Relaxed structures: Rh3Pd on amorphous SiO2

The learned potential PET-MAD made the oxide and the electrode by melting and quenching. DFT then relaxed the atoms toward forces of 0.1 eV/Å.

A periodic stack of oxide and electrode (O68Pd22Rh65Si34), relaxed in r2SCAN:
189
Lattice="10.5 0 0 0 10.5 0 0 0 26.4657" pbc="T T T"
Si 4.864 1.492 0.028
Si 1.704 7.754 0.174
O 5.974 8.109 0.199
Si 4.524 8.886 0.341
O 8.461 9.243 0.301
O 3.427 2.126 0.363
O 1.228 6.212 0.388
O 7.757 3.612 0.627
Si 7.367 8.328 1.037
Si 2.258 2.969 1.084
O 5.922 1.767 1.217
O 1.308 8.764 1.383
O 8.147 6.974 1.556
Si 7.254 2.504 1.771
O 1.234 2.035 1.912
O 4.207 9.114 1.907
O 2.93 4.021 2.131
O 8.357 1.354 2.152
O 6.864 9.052 2.391
Si 1.05 9.306 2.907
O 9.971 9.796 2.919
Si 5.365 9.217 2.993
Si 8.431 6.6 3.101
O 6.847 3.158 3.215
Si 9.051 0.565 3.413
O 1.825 0.134 3.489
Si 1.196 1.656 3.49
O 9.614 5.512 3.561
O 5.393 0.158 3.699
Si 3.006 4.029 3.757
O 7.053 6.128 3.826
O 1.636 8.071 3.805
O 5.058 8.023 4.011
O 10.17 1.581 4.052
O 9.094 7.715 4.159
O 1.998 2.838 4.278
O 4.472 3.603 4.259
O 2.679 5.545 4.258
O 7.923 0.172 4.563
Si 5.99 3.205 4.603
Si 2.175 6.968 4.871
Si 6.333 0.275 5.024
Si 9.781 6.434 4.966
Si 7.05 5.838 5.444
O 6.068 1.812 5.487
O 6.581 4.313 5.62
O 0.744 6.576 5.627
Si 4.996 8.062 5.624
O 3.383 7.614 5.815
O 8.596 5.978 6.006
O 5.722 9.541 5.964
O 5.996 6.875 6.151
Pd 9.505 10.122 6.9
Pd 1.601 9.461 7.793
Pd 0.962 3.897 8.027
Pd 5.412 1.676 8.115
Rh 2.61 1.486 8.186
Pd 7.888 8.318 8.213
Rh 3.008 6.364 8.386
Rh 3.618 3.871 8.501
Pd 0.212 6.599 8.514
Rh 0.008 1.373 8.624
Rh 8.018 0.862 8.731
Rh 8.628 3.256 8.71
Rh 5.501 6.633 8.923
Rh 3.908 8.779 8.885
Rh 6.141 4.095 8.975
Pd 8.13 5.839 9.141
Rh 9.865 9.358 9.412
Rh 6.121 9.763 9.378
Rh 4.051 0.645 10.102
Rh 1.698 7.989 10.109
Rh 1.534 0.095 10.185
Rh 10.272 4.431 10.243
Rh 1.75 2.655 10.302
Rh 2.195 5.314 10.472
Rh 6.372 1.673 10.649
Rh 4.253 3.421 10.846
Pd 7.166 7.73 10.906
Rh 7.781 3.773 11.006
Pd 9.778 6.964 11.066
Pd 4.21 7.457 11.099
Rh 8.216 10.242 11.132
Pd 9.726 1.936 11.16
Rh 5.874 5.434 11.16
Rh 0.083 9.303 11.911
Rh 5.699 9.661 11.899
Pd 2.953 9.482 12.163
Rh 1.708 6.961 12.422
Rh 1.458 1.178 12.541
Pd 4.244 1.441 12.649
Rh 2.183 3.643 12.557
Rh 0.006 4.874 12.696
Pd 7.941 5.87 12.846
Rh 3.958 5.475 12.886
Rh 5.878 3.567 12.987
Pd 7.012 1.072 13.134
Rh 8.601 3.254 13.315
Rh 7.999 8.844 13.269
Rh 5.698 7.388 13.474
Pd 9.574 0.623 13.65
Rh 10.133 7.306 13.85
Rh 4.704 9.832 14.214
Rh 1.198 9.458 14.254
Rh 0.506 2.917 14.389
Rh 3.233 7.744 14.365
Rh 3.725 3.443 14.529
Rh 1.811 5.364 14.588
Rh 2.724 1.013 14.808
Rh 6.886 4.549 15.082
Rh 9.461 4.989 15.125
Rh 5.409 1.643 15.197
Rh 7.749 7.07 15.18
Rh 4.503 5.69 15.442
Rh 7.016 10.076 15.433
Rh 8.025 2.02 15.476
Rh 9.502 9.065 15.649
Rh 0.399 0.799 15.979
Rh 1.105 7.567 16.042
Rh 5.342 8.083 15.995
Rh 2.913 9.409 16.369
Rh 2.157 2.924 16.49
Rh 9.997 3.076 16.827
Rh 5.077 3.561 16.866
Rh 1.05 5.271 17.057
Rh 9.358 6.689 17.113
Rh 3.833 1.184 17.225
Rh 6.496 6.017 17.205
Rh 8.759 0.278 17.343
Rh 7.515 3.628 17.416
Pd 3.319 6.952 17.386
Rh 7.517 8.497 17.382
Rh 6.379 1.206 17.504
Pd 1.528 0.363 18.156
Pd 4.965 9.452 18.224
Pd 3.234 4.477 18.324
Rh 9.384 4.755 18.582
Pd 1.005 3.04 18.911
Pd 8.902 2.119 19.064
O 2.743 10.298 20.094
O 4.042 4.928 20.548
O 7.342 0.871 20.585
O 2.656 2.544 20.603
O 4.643 7.59 20.61
Si 4.066 9.228 20.581
O 9.393 9.502 20.648
O 5.088 10.48 20.999
Si 2.37 1.017 21.129
O 5.216 2.664 21.074
Si 3.829 3.478 21.291
O 0.792 0.872 21.436
Si 5.957 1.278 21.394
Si 8.048 10.119 21.378
Si 4.444 6.238 21.497
Si 10.306 10.184 21.859
O 6.993 9.04 21.977
O 3.335 8.976 22.087
O 5.712 5.616 22.408
O 3.221 0.985 22.53
O 8.97 0.318 22.567
O 3.194 6.337 22.556
O 3.326 3.773 22.811
O 0.507 9.117 22.837
O 6.523 1.44 22.915
Si 3.55 10.05 23.259
Si 6.393 8.89 23.504
Si 3.075 5.15 23.667
O 5.102 9.879 23.756
O 5.786 7.496 23.973
Si 5.796 5.891 24.056
O 7.756 9.047 24.349
Si 6.901 1.905 24.413
O 7.898 3.18 24.435
O 1.64 5.207 24.417
Si 0.874 9.41 24.393
O 2.397 9.994 24.42
O 4.378 5.327 24.658
O 7.026 5.425 25.043
O 10.15 10.296 25.02
O 5.478 2.179 25.155
O 0.889 8.08 25.278
Si 8.578 10.012 25.342
O 7.703 0.858 25.355
Si 8.106 4.294 25.605
O 9.649 4.882 25.614
Si 0.784 5.024 25.809
O 3.298 7.963 26.29
O 4.668 10.398 26.253
O 1.346 3.658 26.431

A periodic stack of oxide and electrode (O68Pd22Rh65Si34), relaxed in r2SCAN:
189
Lattice="10.5 0 0 0 10.5 0 0 0 27.4943" pbc="T T T"
O 1.423 6.998 0.095
O 3.609 1.093 0.189
O 2.667 4.676 0.699
O 5.254 9.633 0.955
Si 6.661 8.863 1.092
O 10.032 8.654 1.18
Si 4.21 0.27 1.416
Si 0.507 7.38 1.388
O 7.812 9.938 1.434
O 10.166 6.012 1.641
O 1.682 2.421 2.005
O 10.032 0.695 2.052
Si 2.433 3.885 2.122
Si 9.273 9.765 2.106
O 2.955 9.964 2.054
O 4.955 1.368 2.342
O 6.518 7.712 2.259
O 9.903 3.403 2.505
Si 0.246 2.002 2.7
O 1.427 7.845 2.655
Si 10.381 4.928 2.835
O 3.813 3.63 2.915
O 3.966 7.654 2.971
Si 2.725 8.707 3.049
O 1.492 4.816 3.061
Si 5.455 8.04 3.437
Si 4.554 2.341 3.557
O 9.027 9.193 3.611
O 5.578 9.675 3.752
O 9.677 5.632 4.071
O 0.512 1.533 4.248
O 5.844 2.948 4.342
O 2.647 9.385 4.518
O 3.661 1.474 4.59
O 8.578 2.961 4.675
O 7.274 5.212 5.029
O 5.736 7.703 5.027
Si 7.097 3.578 5.078
Si 8.843 9.061 5.224
Si 3.216 0.136 5.399
Si 8.769 5.854 5.377
Si 5.854 9.34 5.351
O 8.857 7.47 5.643
Si 0.398 0.884 5.743
O 7.391 9.674 5.744
O 10.014 10.013 5.829
O 4.608 10.065 6.144
O 1.915 0.584 6.276
Si 9.053 3.135 6.268
O 9.478 4.736 6.43
O 10.148 2.035 6.662
O 7.412 3.082 6.66
Pd 5.876 0.265 8.335
Pd 5.831 2.953 8.288
Pd 8.465 5.74 8.257
Rh 5.808 5.603 8.436
Pd 1.971 4.249 9.99
Pd 9.846 4.2 10.001
Rh 1.91 1.528 10.108
Rh 9.822 1.539 10.118
Rh 4.514 1.594 10.146
Rh 7.21 4.224 10.14
Rh 4.549 4.251 10.14
Rh 1.932 6.897 10.146
Rh 4.506 6.9 10.145
Rh 7.205 6.909 10.127
Rh 9.858 6.915 10.133
Rh 9.827 9.485 10.147
Rh 7.232 1.589 10.167
Rh 1.924 9.487 10.163
Rh 4.521 9.46 10.181
Rh 7.213 9.45 10.172
Pd 0.625 2.929 12.019
Pd 3.256 2.919 12.041
Rh 8.512 5.539 12.033
Rh 0.628 5.566 12.034
Rh 3.243 5.571 12.05
Rh 0.638 0.31 12.094
Rh 3.24 0.294 12.081
Rh 5.852 0.298 12.079
Pd 8.498 0.296 12.104
Rh 5.897 2.908 12.073
Rh 8.49 2.928 12.055
Pd 5.879 5.549 12.073
Pd 0.625 8.183 12.09
Rh 3.258 8.176 12.075
Rh 5.873 8.184 12.071
Rh 8.484 8.154 12.071
Rh 4.561 1.604 14.047
Rh 7.178 1.633 14.024
Rh 9.83 1.635 14.037
Pd 1.94 4.239 14.01
Rh 4.592 4.228 14.022
Rh 7.215 4.234 14.032
Rh 9.805 4.236 13.984
Rh 7.2 6.835 13.997
Rh 9.82 6.83 14.008
Rh 1.938 6.877 14.023
Rh 4.563 6.86 14.002
Rh 4.539 9.486 14.035
Rh 7.158 9.46 14.008
Rh 9.829 9.474 14.024
Rh 1.938 1.599 14.052
Rh 1.936 9.489 14.074
Rh 5.893 5.536 15.95
Rh 5.867 8.153 15.934
Pd 0.596 0.278 16
Rh 3.247 0.289 15.974
Rh 5.873 0.291 15.954
Pd 8.485 0.28 15.972
Rh 0.618 2.898 15.99
Rh 3.266 2.899 15.986
Rh 5.889 2.91 15.973
Rh 8.513 2.921 15.997
Pd 0.645 5.532 16.007
Pd 3.278 5.539 16.016
Rh 8.524 5.513 15.995
Rh 0.619 8.146 15.982
Pd 8.492 8.146 15.964
Rh 3.244 8.152 15.969
Rh 1.954 1.565 17.917
Rh 4.54 1.611 17.874
Rh 7.213 1.605 17.906
Rh 9.792 1.625 17.935
Rh 9.81 4.215 17.942
Rh 4.603 6.845 17.919
Rh 9.837 6.831 17.923
Rh 1.886 9.449 17.895
Pd 4.464 9.472 17.938
Rh 7.176 9.474 17.946
Pd 1.956 4.172 18.023
Pd 4.591 4.215 18.025
Pd 7.209 4.181 18.011
Pd 7.245 6.792 17.986
Rh 9.76 9.381 17.957
Pd 1.958 6.863 18.053
Rh 0.625 0.206 19.601
Rh 5.894 0.329 19.635
Rh 5.827 8.173 19.686
O 0.152 4.098 20.28
O 2.461 2.997 21.138
O 4.96 1.715 21.291
O 6.024 6.594 21.297
Si 0.871 3.055 21.372
Si 10.161 5.096 21.524
O 8.545 5.167 21.496
O 10.493 9.275 21.536
O 0.263 1.552 21.574
Si 3.928 2.958 21.773
O 4.631 4.395 21.794
O 0.216 6.601 21.808
Si 7.505 6.289 22.017
O 8.344 7.662 22.135
Si 9.948 7.936 22.311
Si 0.173 0.162 22.425
Si 5.241 5.703 22.495
O 0.395 4.068 22.593
Si 4.889 1.069 22.823
O 4.14 10.14 22.946
O 9.3 0.152 23.313
O 3.854 2.289 23.279
O 6.692 5.581 23.281
O 1.516 10.476 23.304
O 4.119 6.348 23.432
O 6.255 1.143 23.678
O 10.124 8.297 23.916
Si 2.877 9.911 23.967
O 2.774 8.35 24.377
Si 9.175 9.509 24.495
O 7.738 8.798 24.711
O 10.412 2.423 24.775
Si 3.822 7.181 24.8
O 5.225 7.882 25.236
O 3.213 0.249 25.29
Si 6.357 1.288 25.308
O 7.831 1.862 25.704
Si 6.485 8.757 25.742
Si 9.438 1.567 25.829
O 5.068 2.148 25.808
O 9.604 10.422 25.787
O 3.196 6.174 25.921
O 6.114 10.319 25.939
O 2.364 2.607 25.993
Si 0.816 3.068 26.024
Si 3.573 1.555 26.162
O 0.938 4.682 26.238
Si 2.067 5.625 26.985
O 10.274 2.276 27.083
O 6.957 8.151 27.165

A periodic stack of oxide and electrode (O68Pd22Rh65Si34), relaxed in r2SCAN:
189
Lattice="10.5 0 0 0 10.5 0 0 0 27.5777" pbc="T T T"
O 3.543 8.205 0.008
Si 1.489 0.536 0.168
O 0.833 9.575 0.178
Si 2.903 6.751 0.258
O 0.547 3.613 0.407
Si 0.207 8.13 0.483
O 1.368 7.024 0.732
O 6.3 9.573 1.252
Si 3.701 4.171 1.432
O 3.652 5.808 1.364
O 1.248 1.359 1.551
O 9.698 8.364 1.707
Si 1.001 2.952 1.835
O 5.004 3.536 2.139
O 6.851 1.563 2.308
O 2.393 3.664 2.254
Si 6.671 10.439 2.561
O 10.387 3.16 2.999
Si 6.107 2.81 3.074
Si 9.27 8.729 3.203
O 8.06 9.829 3.2
O 5.306 10.263 3.44
O 7.023 4.029 3.649
O 8.775 7.334 3.852
O 0.129 9.136 4.043
O 3.029 1.37 4.225
O 5.494 2.098 4.407
Si 4.549 0.767 4.467
Si 10.243 3.612 4.561
O 10.374 5.244 4.627
O 4.452 6.162 4.878
O 2.094 7.357 5.034
Si 9.367 6.449 5.061
Si 7.449 4.29 5.208
O 0.957 2.857 5.325
O 8.787 3.293 5.288
Si 0.921 8.474 5.315
Si 2.491 2.327 5.465
O 3.476 3.629 5.459
O 8.046 5.737 5.667
Si 4.504 4.797 5.829
O 4.427 10.454 5.839
Si 3.448 7.023 5.892
O 10.218 7.522 5.997
O 6.028 4.258 6.055
O 1.606 9.675 6.152
O 2.647 1.442 6.817
O 3.715 8.326 6.785
Si 3.119 10.116 6.807
O 3.641 5.691 6.979
Pd 10.188 2.548 8.338
Pd 10.201 10.385 8.33
Pd 10.178 7.703 8.373
Rh 10.16 5.109 8.504
Rh 3.424 2.499 8.953
Rh 3.513 5.089 9.027
Pd 3.553 7.761 9.012
Pd 3.464 10.382 9.029
Pd 7.999 1.226 9.271
Pd 7.939 6.441 9.295
Pd 7.988 9.08 9.297
Rh 8.024 3.858 9.397
Rh 1.349 1.219 10.02
Rh 1.383 3.848 10.005
Rh 1.377 6.445 10.036
Rh 1.345 9.08 10.046
Rh 5.918 2.55 10.234
Rh 5.885 5.133 10.294
Pd 5.876 10.399 10.264
Rh 5.891 7.753 10.386
Rh 9.752 2.528 11.003
Rh 9.762 5.164 11.014
Rh 9.747 7.778 10.967
Rh 9.776 10.403 11.007
Pd 3.73 1.207 11.322
Pd 3.721 3.835 11.272
Rh 3.772 6.465 11.33
Rh 3.739 9.023 11.406
Rh 7.619 1.208 11.963
Rh 7.599 3.857 11.965
Rh 7.621 6.472 12.004
Rh 7.62 9.073 12.006
Rh 1.466 2.53 12.318
Rh 1.516 10.419 12.337
Rh 1.445 5.131 12.416
Pd 1.437 7.784 12.412
Pd 5.452 2.527 12.945
Rh 5.457 5.185 12.965
Rh 5.455 7.782 12.989
Rh 5.456 10.38 12.972
Rh 9.266 2.541 13.553
Rh 9.326 5.151 13.603
Rh 9.325 7.776 13.606
Rh 9.296 10.405 13.567
Rh 3.248 1.187 13.941
Rh 3.243 6.469 13.934
Pd 3.248 3.848 13.966
Rh 3.262 9.095 13.962
Rh 7.144 1.228 14.585
Rh 7.157 3.86 14.59
Rh 7.16 6.474 14.604
Rh 7.138 9.1 14.599
Pd 1.064 2.54 14.874
Rh 1.096 10.408 14.872
Rh 1.088 5.163 14.975
Rh 1.104 7.789 14.973
Rh 5.004 5.186 15.536
Rh 5.003 7.776 15.541
Rh 4.974 10.417 15.55
Rh 4.967 2.535 15.553
Rh 9.457 1.238 15.904
Rh 9.477 9.098 15.939
Rh 9.456 3.877 15.989
Rh 9.512 6.468 15.97
Rh 2.806 1.205 16.512
Pd 2.809 6.431 16.636
Rh 2.806 3.758 16.715
Pd 2.836 9.107 16.657
Rh 7.322 2.56 16.904
Rh 7.384 5.149 16.932
Rh 7.348 10.414 16.895
Pd 7.454 7.784 17.071
Rh 0.581 2.525 17.548
Rh 0.563 10.425 17.46
Rh 0.64 7.812 17.568
Pd 0.627 5.144 17.716
Rh 5.253 3.897 17.757
Rh 5.269 6.501 17.806
Rh 5.316 9.085 17.827
Pd 5.25 1.233 17.943
Pd 8.982 1.382 18.574
Rh 2.563 1.695 18.897
Rh 3.262 7.793 18.918
Pd 3.264 5.152 19.017
Rh 1.653 9.621 19.457
Rh 4.027 10.205 19.631
Rh 4.471 2.898 19.806
Si 9.561 2.45 20.513
O 10.255 3.974 20.565
O 5.838 3.749 20.948
O 0.507 9.185 21.24
O 0.168 1.438 21.273
O 0.911 6.335 21.383
O 8.255 2.584 21.502
Si 0.122 4.925 21.803
Si 6.699 2.824 21.914
O 5.936 1.348 21.986
Si 0.926 7.802 22.107
Si 0.226 0.097 22.153
O 9.309 5.427 22.657
O 2.349 8.168 22.807
O 9.261 10.418 22.789
O 0.993 4.048 22.879
O 4.144 10.122 23.039
O 1.474 0.08 23.212
O 10.24 7.797 23.212
Si 5.452 0.544 23.305
O 6.675 3.438 23.439
Si 2.717 9.567 23.584
O 6.738 10.134 23.749
Si 9.664 6.436 23.883
Si 8.307 10.421 24.079
O 5.039 1.662 24.423
Si 0.913 4.283 24.485
Si 5.791 3.086 24.739
O 0.449 5.826 24.683
O 8.417 1.365 24.8
O 8.415 6.758 24.844
O 4.802 4.296 25.143
O 8.862 9.322 25.107
O 2.3 3.857 25.154
O 2.837 9.323 25.187
O 10.303 3.446 25.309
Si 8.554 7.972 25.918
O 6.675 2.841 26.075
Si 3.486 4.447 26.058
Si 7.832 1.747 26.269
O 5.18 9.731 26.349
O 3.076 5.971 26.419
O 0.824 1.405 26.558
Si 3.616 9.495 26.608
Si 10.432 2.744 26.75
O 9.828 7.613 26.825
O 7.233 8.194 26.807
O 7.395 0.378 26.966
O 8.946 2.376 27.232
Si 6.51 9.578 27.24
O 3.051 0.286 27.412
O 3.651 3.644 27.465

A periodic stack of oxide and electrode (O68Pd22Rh65Si34), relaxed in r2SCAN:
189
Lattice="10.5 0 0 0 10.5 0 0 0 26.6269" pbc="T T T"
Si 1.89 2.522 0.11
O 3.958 9.003 0.139
Si 7.866 4.296 0.235
O 6.549 5.222 0.325
O 0.51 3.067 0.766
Si 5.073 5.657 0.815
O 9.177 5.014 0.851
O 8.581 9.089 0.945
O 7.663 2.935 1.085
O 3.079 2.482 1.168
O 1.197 5.539 1.384
Si 0.03 4.424 1.506
O 5.068 7.091 1.575
Si 3.992 8.305 1.619
O 4.506 4.569 1.857
O 2.528 7.733 1.985
O 5.458 2.117 2.157
Si 4.138 3.046 2.235
O 10.401 7.631 2.305
Si 9.495 8.964 2.266
Si 1.295 6.806 2.398
O 10.488 10.235 2.369
Si 6.976 2.551 2.494
O 4.386 9.392 2.731
O 10.31 4.181 3.103
O 7.839 1.395 3.239
O 1.353 1.673 3.426
O 6.912 3.818 3.531
O 8.487 9.076 3.529
O 3.531 3.036 3.733
Si 0.557 0.312 3.759
O 7.893 6.543 3.806
O 1.442 6.118 3.874
Si 4.835 9.531 4.281
Si 0.554 4.849 4.393
Si 7.594 8.059 4.378
Si 2.278 2.417 4.539
O 6.083 8.521 4.505
O 1.446 9.735 4.541
O 5.206 0.575 4.559
O 9.875 0.654 4.814
Si 8.436 1.312 4.763
O 1.439 3.704 5.147
Si 7.116 3.664 5.142
O 8.521 2.841 5.33
Si 8.443 6.083 5.299
O 9.916 5.454 5.384
O 3.718 9.199 5.381
O 2.641 1.281 5.643
O 7.415 0.546 5.758
O 5.921 2.787 5.755
Si 5.879 1.157 5.922
O 7.325 5.072 5.89
O 8.263 7.633 5.864
Si 2.401 10.081 5.868
O 5.259 0.779 7.327
Pd 9.686 9.521 7.507
Pd 1.107 4.004 8.023
Rh 1.823 9.4 7.958
Rh 0.756 1.315 8.072
Rh 9.227 2.899 8.249
Pd 0.508 6.878 8.151
Pd 8.27 7.049 8.35
Rh 3.189 6.953 8.412
Rh 3.561 0.896 8.552
Pd 6.921 1.449 8.646
Rh 5.735 7.191 9.002
Rh 4.375 4.84 9.374
Rh 6.939 4.755 9.352
Rh 7.326 9.374 9.396
Rh 3.967 9.129 9.534
Rh 9.309 0.597 9.569
Rh 9.573 5.145 9.713
Rh 9.745 8.645 9.915
Rh 1.792 5.368 10.021
Rh 1.646 0.23 10.158
Rh 2.919 2.831 10.206
Rh 1.661 8.051 10.241
Pd 0.329 2.74 10.431
Rh 5.529 2.798 10.367
Rh 8.184 2.784 10.578
Rh 7.668 6.707 10.887
Rh 3.995 6.789 10.855
Rh 4.266 0.726 11.083
Rh 6.911 0.642 11.32
Rh 5.818 8.574 11.29
Rh 10.033 6.892 11.756
Rh 4.191 4.303 12.016
Rh 6.802 4.526 11.965
Rh 8.314 9.022 12.041
Rh 9.541 0.906 12.155
Rh 1.617 4.151 12.24
Rh 9.465 4.363 12.181
Rh 3.229 9.101 12.186
Rh 0.568 9.336 12.175
Pd 1.826 1.384 12.393
Pd 2.016 6.741 12.435
Pd 5.45 6.586 13.035
Pd 5.28 2.087 13.15
Rh 7.911 2.509 13.225
Rh 5.583 10.067 13.25
Rh 8.191 6.181 13.582
Rh 0.122 2.794 13.895
Rh 2.901 2.959 14.125
Pd 0.372 5.581 14.124
Rh 9.621 8.367 14.142
Rh 3.173 5.47 14.233
Rh 8.173 0.148 14.42
Pd 3.303 0.337 14.417
Rh 6.968 8.292 14.4
Rh 1.745 8.451 14.375
Rh 0.396 0.236 14.454
Pd 5.717 4.309 14.475
Rh 4.231 8.291 14.608
Rh 8.681 4.175 15.137
Rh 7.064 2.156 15.612
Rh 4.494 2.213 15.934
Rh 6.976 6.107 15.915
Pd 5.683 10.209 15.883
Rh 9.548 6.636 16.046
Rh 9.691 1.888 16.118
Rh 4.478 6.289 16.165
Rh 1.782 6.647 16.173
Rh 1.816 2.002 16.337
Rh 1.931 9.969 16.413
Rh 2.915 4.242 16.452
Rh 10.011 9.27 16.485
Rh 0.382 4.133 16.558
Rh 7.656 8.323 16.848
Rh 8.059 0.31 17.215
Rh 3.883 8.537 17.227
Pd 5.672 4.211 17.331
Pd 8.285 3.594 17.67
Pd 3.755 0.602 17.907
Rh 6.107 1.71 17.922
Rh 1.438 8.268 18.116
Pd 0.239 0.607 18.182
Rh 0.246 6.033 18.228
Rh 8.299 6.174 18.156
Pd 3.004 6.124 18.436
Pd 5.746 6.847 18.351
Pd 6.019 9.588 18.503
Pd 9.313 8.623 18.884
O 5.394 4.185 19.75
O 7.956 3.361 20.641
O 3.08 2.518 20.697
O 0.292 3.566 20.714
Si 4.194 3.751 20.83
Si 6.583 4.212 20.947
O 2.909 4.821 20.987
Si 1.853 3.537 21.239
O 9.64 1.345 21.397
Si 9.385 2.95 21.366
O 7.008 5.723 21.37
O 9.089 7.385 21.492
O 0.564 9.518 21.455
O 5.402 3.623 21.982
Si 10.146 8.372 22.231
Si 10.298 0.222 22.344
Si 7.851 6.709 22.344
O 1.675 3.244 22.817
O 9.105 3.395 22.886
O 6.982 7.92 22.978
O 9.284 9.587 22.973
O 0.493 7.477 23.279
O 0.604 0.873 23.597
O 8.471 5.851 23.561
O 2.727 5.314 23.87
Si 9.11 4.464 24.091
Si 1.666 4.133 24.155
Si 6.611 8.72 24.335
O 5.247 9.665 24.284
O 3.59 7.678 24.432
O 0.162 4.65 24.486
Si 0.699 7.84 24.86
O 1.436 9.28 24.929
Si 0.803 0.248 25.102
Si 3.033 6.321 25.082
O 7.715 9.587 25.078
O 8.211 3.936 25.316
Si 4.558 8.597 25.326
O 2.258 3.439 25.466
O 5.96 7.716 25.466
O 9.752 7.975 25.559
O 1.576 6.761 25.66
O 9.885 0.131 25.858
Si 8.966 9.319 26.027
O 1.755 1.062 26.082
O 4.018 5.739 26.205

A periodic stack of oxide and electrode (O68Pd22Rh65Si34), relaxed in r2SCAN:
189
Lattice="10.5 0 0 0 10.5 0 0 0 27.3289" pbc="T T T"
O 5.849 5.532 0.055
Si 0.873 7.171 0.247
O 1.496 2.893 0.463
Si 0.557 4.234 0.634
O 7.51 0.206 0.749
O 4.748 9.134 0.682
O 1.092 5.719 0.95
O 1.024 0.325 0.957
O 0.409 8.27 1.354
Si 5.753 6.221 1.5
O 4.263 6.825 1.722
O 6.997 7.327 1.671
O 9.972 3.98 1.827
Si 4.094 8.438 1.975
Si 1.124 9.582 2
Si 7.622 0.676 2.265
O 6.494 1.888 2.319
O 2.638 9.071 2.258
O 9.114 1.24 2.576
O 6.319 5.392 2.829
Si 7.455 6.595 3.088
O 8.975 6.071 3.152
Si 9.764 4.665 3.286
O 4.96 8.72 3.281
O 7.325 9.986 3.345
O 0.447 10.115 3.396
Si 5.696 2.137 3.676
Si 10.21 1.031 3.768
O 0.904 2.164 3.94
O 4.346 2.992 3.981
O 0.726 4.786 4.021
Si 6.281 8.985 4.143
O 5.243 0.671 4.201
O 8.901 3.716 4.267
O 7.133 7.595 4.314
O 6.755 2.647 4.776
Si 1.089 3.481 4.929
O 9.334 1.24 5.152
Si 3.887 2.85 5.565
Si 9.108 2.809 5.622
O 2.515 3.635 5.65
O 5.682 9.313 5.67
Si 5.13 0.333 5.798
O 3.732 1.241 6.048
O 0.048 3.324 6.17
Si 6.515 2.647 6.388
O 5.093 3.47 6.519
O 6.201 1.096 6.774
O 8.012 3.076 6.813
Pd 0.25 9.054 7.735
Pd 2.226 0.769 7.923
Pd 1.167 6.093 8.298
Pd 2.736 8.45 8.52
Pd 4.983 4.848 8.775
Pd 5.154 7.6 9.037
Pd 9.007 0.105 9.121
Rh 9.488 7.347 9.113
Pd 9.613 4.564 9.272
Rh 0.33 2.107 9.376
Pd 6.273 0.589 9.481
Rh 3.828 2.441 9.455
Rh 7.315 6.099 9.528
Rh 7.415 8.686 9.625
Rh 1.873 4.048 9.875
Rh 1.091 10.121 9.937
Rh 3.67 10.452 9.939
Rh 3.201 6.195 9.975
Rh 8.347 2.406 10.291
Rh 6.05 3.174 10.384
Rh 1.205 7.612 10.458
Rh 5.323 9.116 11.196
Rh 2.096 1.687 11.265
Rh 9.502 8.807 11.3
Pd 5.294 5.813 11.431
Rh 9.794 6.189 11.402
Rh 9.982 0.814 11.543
Rh 10.49 3.442 11.632
Rh 7.797 4.664 11.63
Rh 4.929 1.218 11.825
Pd 3.764 3.699 11.836
Rh 7.272 7.424 11.805
Rh 7.49 0.149 11.891
Rh 1.795 5.532 12.111
Rh 3.429 7.624 12.161
Pd 1.785 9.899 12.584
Rh 8.389 2.43 12.923
Rh 0.661 7.633 13.011
Rh 6.027 3.35 13.088
Rh 4.418 9.598 13.51
Pd 9.612 4.843 13.633
Rh 3.163 1.339 13.722
Rh 0.463 1.619 13.697
Rh 6.599 5.824 13.738
Rh 1.95 3.65 13.761
Rh 8.811 7.279 13.804
Rh 9.551 9.824 13.752
Rh 3.802 5.598 13.922
Rh 6.985 9.031 13.885
Rh 6.206 0.948 14.121
Rh 2.561 8.111 14.62
Rh 5.066 7.623 14.894
Rh 1.317 5.828 14.991
Rh 4.414 3.202 15.054
Rh 8.674 1.435 15.185
Rh 7.587 3.923 15.161
Rh 1.403 10.356 15.324
Rh 10.444 3.374 15.539
Rh 0.1 8.033 15.553
Rh 4.183 0.444 15.894
Rh 2.177 2.263 16.005
Rh 7.383 7.272 15.951
Rh 5.565 5.305 16.072
Rh 9.354 5.625 16.224
Rh 8.81 9.695 16.291
Rh 6.425 1.989 16.381
Rh 6.279 9.634 16.455
Rh 3.007 4.868 16.582
Pd 2.989 8.74 17.024
Rh 10.453 1.271 17.114
Rh 8.635 3.195 17.408
Rh 5.22 7.465 17.45
Rh 4.176 2.693 17.601
Pd 1.012 6.517 17.582
Rh 9.069 7.631 17.833
Pd 0.841 3.783 17.889
Pd 0.522 9.355 17.862
Pd 2.541 0.665 18.135
Pd 7.371 5.485 18.122
Pd 8.024 0.708 18.274
Rh 5.357 0.573 18.388
Rh 4.794 4.85 18.51
Rh 6.454 2.959 18.74
Rh 3.248 6.725 18.745
Rh 7.077 8.772 18.73
Pd 4.272 9.065 19.408
Pd 5.714 6.849 19.959
O 8.952 5.396 20.112
O 0.915 3.967 20.47
O 0.899 6.703 20.461
Si 0.023 5.322 20.694
O 2.107 1.56 21.463
O 2.151 9.204 21.517
Si 1.198 2.917 21.724
Si 8.382 5.711 21.667
Si 1.592 7.631 21.671
O 8.28 7.32 21.838
O 9.226 9.761 21.818
O 10.206 2.195 21.918
O 9.873 5.252 22.244
O 2.718 6.578 22.211
Si 2.005 0.154 22.331
O 7.065 4.982 22.255
Si 9.687 0.716 22.466
Si 9.303 8.324 22.617
O 0.34 7.821 22.665
O 1.971 3.964 22.803
O 0.579 0.204 23.15
O 4.491 4.734 23.079
O 8.305 1.034 23.218
Si 2.944 5.274 23.182
Si 6.054 4.449 23.444
O 3.043 0.331 23.558
O 6.4 2.866 23.692
O 8.871 8.213 24.17
Si 7.689 2.064 24.273
O 8.892 3.113 24.62
O 2.687 6.017 24.648
O 6.38 5.211 24.82
O 2.145 8.798 24.837
Si 2.603 10.372 25.057
Si 2.87 7.444 25.434
O 7.422 1.224 25.636
O 4.444 7.814 25.619
O 1.563 0.89 25.814
Si 8.987 7.901 25.753
O 3.943 10.399 25.947
O 6.4 9.422 26.018
Si 9.205 3.335 26.187
O 7.888 6.785 26.191
Si 7.034 5.412 26.279
O 10.373 7.268 26.308
Si 4.882 9.17 26.411
O 8.894 9.406 26.375
O 10.382 4.391 26.487
Si 7.599 10.367 26.523
O 9.806 1.926 26.829
O 7.862 4.078 26.75
O 2.343 7.424 26.965
Si 0.869 1.487 27.173
